Relaxed structures: P63/mmc Mg(0001) on P63mc BeO(10-10)

11 cells of Mg(0001) on 8 of BeO(10-10), with [1-100] along [1-210]; the film is strained by +1.1% and −1.2% in the plane and +0.1% along its normal. The learned potential PET-MAD placed the film on the substrate, for up to three pairs of terminations. DFT then relaxed up to 6 Å on each side of the interface, with the rest of the substrate held and the rest of the film rigid, and the same atoms of each slab alone.

The interface (Be112Mg55O112), relaxed in r2SCAN+rVV10:
279
Lattice="-5.3774 0 0 -2.6887 -17.4649 0 0 0 40.96" pbc="T T F"
O -5.379 -14.722 6.606
O -2.69 -14.722 6.606
O -5.379 -10.356 6.606
O -2.69 -10.356 6.606
O -5.379 -5.989 6.606
O -2.69 -5.989 6.606
O -5.379 -1.623 6.606
O -2.69 -1.623 6.606
Be -5.379 -13.239 6.828
Be -2.69 -13.239 6.828
Be -5.379 -8.872 6.828
Be -2.69 -8.872 6.828
Be -5.379 -4.506 6.828
Be -2.69 -4.506 6.828
Be -5.379 -0.14 6.828
Be -2.69 -0.14 6.828
Be -6.723 -15.268 7.24
Be -4.034 -15.268 7.24
Be -6.723 -10.902 7.24
Be -4.034 -10.902 7.24
Be -4.034 -6.535 7.24
Be -1.345 -6.535 7.24
Be -4.034 -2.169 7.24
Be -1.345 -2.169 7.24
O -6.724 -16.927 7.306
O -4.035 -16.927 7.306
O -6.724 -12.56 7.306
O -4.035 -12.56 7.306
O -4.035 -8.194 7.306
O -1.346 -8.194 7.306
O -4.035 -3.828 7.306
O -1.346 -3.828 7.306
O -6.723 -14.743 8.898
O -4.034 -14.743 8.898
Be -6.722 -13.114 8.929
Be -4.033 -13.114 8.929
O -6.723 -10.377 8.898
O -4.034 -10.377 8.898
Be -6.722 -8.747 8.929
Be -4.033 -8.747 8.929
O -4.034 -6.01 8.898
O -1.345 -6.01 8.898
Be -4.033 -4.381 8.929
Be -1.344 -4.381 8.929
O -4.034 -1.644 8.898
O -1.345 -1.644 8.898
Be -4.033 -0.015 8.929
Be -1.344 -0.015 8.929
Be -5.378 -15.272 9.65
Be -2.689 -15.272 9.65
Be -5.378 -10.906 9.65
Be -2.689 -10.906 9.65
Be -5.378 -6.539 9.65
Be -2.689 -6.539 9.65
Be -5.378 -2.173 9.65
Be -2.689 -2.173 9.65
O -5.377 -16.928 9.656
O -2.689 -16.928 9.656
O -5.377 -12.562 9.656
O -2.689 -12.562 9.656
O -5.377 -8.195 9.656
O -2.689 -8.195 9.656
O -5.377 -3.829 9.656
O -2.689 -3.829 9.656
O -5.377 -14.749 11.211
O -2.689 -14.749 11.211
Be -5.377 -13.099 11.211
Be -2.689 -13.099 11.211
O -5.377 -10.383 11.211
O -2.689 -10.383 11.211
Be -5.377 -8.733 11.211
Be -2.689 -8.733 11.211
O -5.377 -6.017 11.211
O -2.689 -6.017 11.211
Be -5.377 -4.366 11.211
Be -2.689 -4.366 11.211
O -5.377 -1.65 11.211
O -2.689 -1.65 11.211
Be -2.689 0 11.211
Be 0 0 11.211
O -6.722 -16.932 11.987
O -4.033 -16.932 11.987
Be -6.722 -15.282 11.987
Be -4.033 -15.282 11.987
O -6.722 -12.566 11.987
O -4.033 -12.566 11.987
Be -6.722 -10.916 11.987
Be -4.033 -10.916 11.987
O -4.033 -8.2 11.987
O -1.344 -8.2 11.987
Be -4.033 -6.55 11.987
Be -1.344 -6.55 11.987
O -4.033 -3.833 11.987
O -1.344 -3.833 11.987
Be -4.033 -2.183 11.987
Be -1.344 -2.183 11.987
O -6.722 -14.749 13.54
O -4.033 -14.749 13.54
Be -6.722 -13.099 13.54
Be -4.033 -13.099 13.54
O -6.722 -10.383 13.54
O -4.033 -10.383 13.54
Be -4.033 -8.733 13.54
Be -1.344 -8.733 13.54
O -4.033 -6.017 13.54
O -1.344 -6.017 13.54
Be -4.033 -4.366 13.54
Be -1.344 -4.366 13.54
O -4.033 -1.65 13.54
O -1.344 -1.65 13.54
Be -4.033 0 13.54
Be -1.344 0 13.54
O -5.377 -16.932 14.316
O -2.689 -16.932 14.316
Be -5.377 -15.282 14.316
Be -2.689 -15.282 14.316
O -5.377 -12.566 14.316
O -2.689 -12.566 14.316
Be -5.377 -10.916 14.316
Be -2.689 -10.916 14.316
O -5.377 -8.2 14.316
O -2.689 -8.2 14.316
Be -5.377 -6.55 14.316
Be -2.689 -6.55 14.316
O -5.377 -3.833 14.316
O -2.689 -3.833 14.316
Be -5.377 -2.183 14.316
Be -2.689 -2.183 14.316
O -5.377 -14.749 15.868
O -2.689 -14.749 15.868
Be -5.377 -13.099 15.868
Be -2.689 -13.099 15.868
O -5.377 -10.383 15.868
O -2.689 -10.383 15.868
Be -5.377 -8.733 15.868
Be -2.689 -8.733 15.868
O -5.377 -6.017 15.868
O -2.689 -6.017 15.868
Be -5.377 -4.366 15.868
Be -2.689 -4.366 15.868
O -5.377 -1.65 15.868
O -2.689 -1.65 15.868
Be -2.689 0 15.868
Be 0 0 15.868
O -6.722 -16.932 16.644
O -4.033 -16.932 16.644
Be -6.722 -15.282 16.644
Be -4.033 -15.282 16.644
O -6.722 -12.566 16.644
O -4.033 -12.566 16.644
Be -6.722 -10.916 16.644
Be -4.033 -10.916 16.644
O -4.033 -8.2 16.644
O -1.344 -8.2 16.644
Be -4.033 -6.55 16.644
Be -1.344 -6.55 16.644
O -4.033 -3.833 16.644
O -1.344 -3.833 16.644
Be -4.033 -2.183 16.644
Be -1.344 -2.183 16.644
Be -6.722 -17.458 18.207
Be -4.033 -17.463 18.203
O -6.722 -14.753 18.203
O -4.033 -14.746 18.2
Be -6.721 -13.096 18.203
Be -4.032 -13.091 18.209
O -6.721 -10.379 18.2
O -4.032 -10.386 18.2
Be -4.033 -8.73 18.202
Be -1.344 -8.726 18.209
O -4.032 -6.014 18.195
O -1.344 -6.016 18.194
Be -4.033 -4.362 18.201
Be -1.345 -4.36 18.204
O -1.344 -1.653 18.204
O -4.033 -1.648 18.199
Be -5.38 -10.925 18.948
Be -2.685 -10.926 18.947
Be -5.377 -6.562 18.937
Be -2.687 -6.562 18.937
Be -5.372 -2.194 18.95
O -5.369 -16.933 18.967
O -2.696 -16.933 18.967
Be -5.373 -15.294 18.95
Be -2.693 -15.294 18.951
O -5.386 -12.564 18.967
O -2.679 -12.564 18.966
O -5.369 -8.197 18.966
O -2.696 -8.197 18.966
O -5.372 -3.831 18.964
O -2.695 -3.831 18.965
Be -2.694 -2.194 18.95
O -5.371 -14.744 20.543
O -2.695 -14.744 20.544
O -5.376 -10.37 20.538
O -2.689 -10.37 20.537
O -5.383 -6.009 20.519
O -2.682 -6.009 20.519
O -5.366 -1.655 20.543
O -2.701 -1.655 20.543
Be -8.048 -17.46 20.582
Be -5.394 -17.46 20.583
Be -5.364 -13.086 20.587
Be -2.699 -13.085 20.587
Be -5.382 -8.714 20.592
Be -2.684 -8.714 20.593
Be -5.394 -4.356 20.574
Be -2.671 -4.357 20.576
Be -6.722 -15.377 21.122
Be -4.032 -11.014 21.121
Be -1.344 -6.654 21.136
Be -4.032 -6.605 21.123
Be -1.345 -2.274 21.129
O -6.721 -16.895 21.225
Be -4.034 -15.366 21.187
O -4.032 -12.532 21.223
Be -6.722 -10.974 21.169
O -1.344 -8.18 21.236
O -1.344 -3.795 21.241
Be -4.034 -2.289 21.197
O -4.032 -16.932 21.312
O -6.72 -12.534 21.315
O -4.033 -8.145 21.317
O -4.033 -3.856 21.311
Mg -4.025 -17.29 23.402
Mg -6.711 -12.639 23.436
Mg -4.046 -4.512 23.388
Mg -4.044 -7.92 23.491
Mg -6.723 -9.46 23.955
Mg -1.354 -2.993 23.981
Mg -6.722 -15.723 24.102
Mg -4.034 -14.189 24.074
Mg -4.036 -11.012 24.137
Mg -1.415 -6.189 24.107
Mg -4.045 -1.409 24.116
Mg -2.219 -7.828 26.547
Mg -4.844 -6.209 26.49
Mg -7.625 -17.316 26.577
Mg -4.887 -15.774 26.603
Mg -2.206 -14.11 26.601
Mg -4.937 -12.576 26.57
Mg -2.185 -10.998 26.605
Mg -4.894 -9.343 26.564
Mg -2.221 -4.589 26.565
Mg -4.889 -3.075 26.556
Mg -2.19 -1.422 26.599
Mg -4.032 -17.326 29.174
Mg -6.721 -15.738 29.174
Mg -4.032 -14.15 29.174
Mg -6.721 -12.562 29.174
Mg -4.032 -10.975 29.174
Mg -6.721 -9.387 29.174
Mg -4.032 -7.799 29.174
Mg -1.344 -6.212 29.174
Mg -4.032 -4.624 29.174
Mg -1.344 -3.036 29.174
Mg -4.032 -1.449 29.174
Mg -7.585 -17.326 31.771
Mg -4.896 -15.738 31.771
Mg -2.207 -14.151 31.771
Mg -4.896 -12.563 31.771
Mg -2.207 -10.975 31.771
Mg -4.896 -9.387 31.771
Mg -2.207 -7.8 31.771
Mg -4.896 -6.212 31.771
Mg -2.207 -4.624 31.771
Mg -4.896 -3.037 31.771
Mg -2.207 -1.449 31.771
Mg -4.031 -17.327 34.389
Mg -6.72 -15.739 34.389
Mg -4.031 -14.152 34.389
Mg -6.72 -12.564 34.389
Mg -4.031 -10.976 34.389
Mg -6.72 -9.388 34.389
Mg -4.031 -7.801 34.389
Mg -1.343 -6.213 34.389
Mg -4.031 -4.625 34.389
Mg -1.343 -3.038 34.389
Mg -4.031 -1.45 34.389

The strained slab of P63/mmc Mg(0001) alone (Mg55), relaxed in r2SCAN+rVV10:
55
Lattice="-5.3774 0 0 -2.6887 -17.4649 0 0 0 24" pbc="T T F"
Mg -4.019 -17.306 6.784
Mg -6.708 -15.72 6.79
Mg -4.02 -14.132 6.79
Mg -6.708 -12.545 6.784
Mg -4.019 -10.957 6.794
Mg -6.707 -9.369 6.79
Mg -4.018 -7.78 6.793
Mg -1.327 -6.193 6.795
Mg -4.019 -4.607 6.793
Mg -1.331 -3.018 6.789
Mg -4.019 -1.43 6.794
Mg -7.56 -17.304 9.408
Mg -4.872 -15.716 9.409
Mg -2.183 -14.129 9.409
Mg -4.872 -12.54 9.408
Mg -2.183 -10.953 9.41
Mg -4.871 -9.366 9.41
Mg -2.184 -7.777 9.409
Mg -4.875 -6.19 9.414
Mg -2.185 -4.602 9.41
Mg -4.873 -3.014 9.41
Mg -2.183 -1.427 9.41
Mg -4.021 -17.306 12.001
Mg -6.71 -15.719 12.001
Mg -4.021 -14.131 12.001
Mg -6.71 -12.543 12.001
Mg -4.021 -10.956 12.001
Mg -6.71 -9.368 12.001
Mg -4.021 -7.78 12.001
Mg -1.333 -6.192 12.001
Mg -4.021 -4.605 12.001
Mg -1.333 -3.017 12.001
Mg -4.021 -1.429 12.001
Mg -7.574 -17.307 14.598
Mg -4.885 -15.719 14.598
Mg -2.196 -14.131 14.598
Mg -4.885 -12.544 14.598
Mg -2.196 -10.956 14.598
Mg -4.885 -9.368 14.598
Mg -2.196 -7.78 14.598
Mg -4.885 -6.193 14.598
Mg -2.196 -4.605 14.598
Mg -4.885 -3.017 14.598
Mg -2.196 -1.43 14.598
Mg -4.02 -17.308 17.216
Mg -6.709 -15.72 17.216
Mg -4.02 -14.132 17.216
Mg -6.709 -12.544 17.216
Mg -4.02 -10.957 17.216
Mg -6.709 -9.369 17.216
Mg -4.02 -7.781 17.216
Mg -1.332 -6.194 17.216
Mg -4.02 -4.606 17.216
Mg -1.332 -3.018 17.216
Mg -4.02 -1.431 17.216
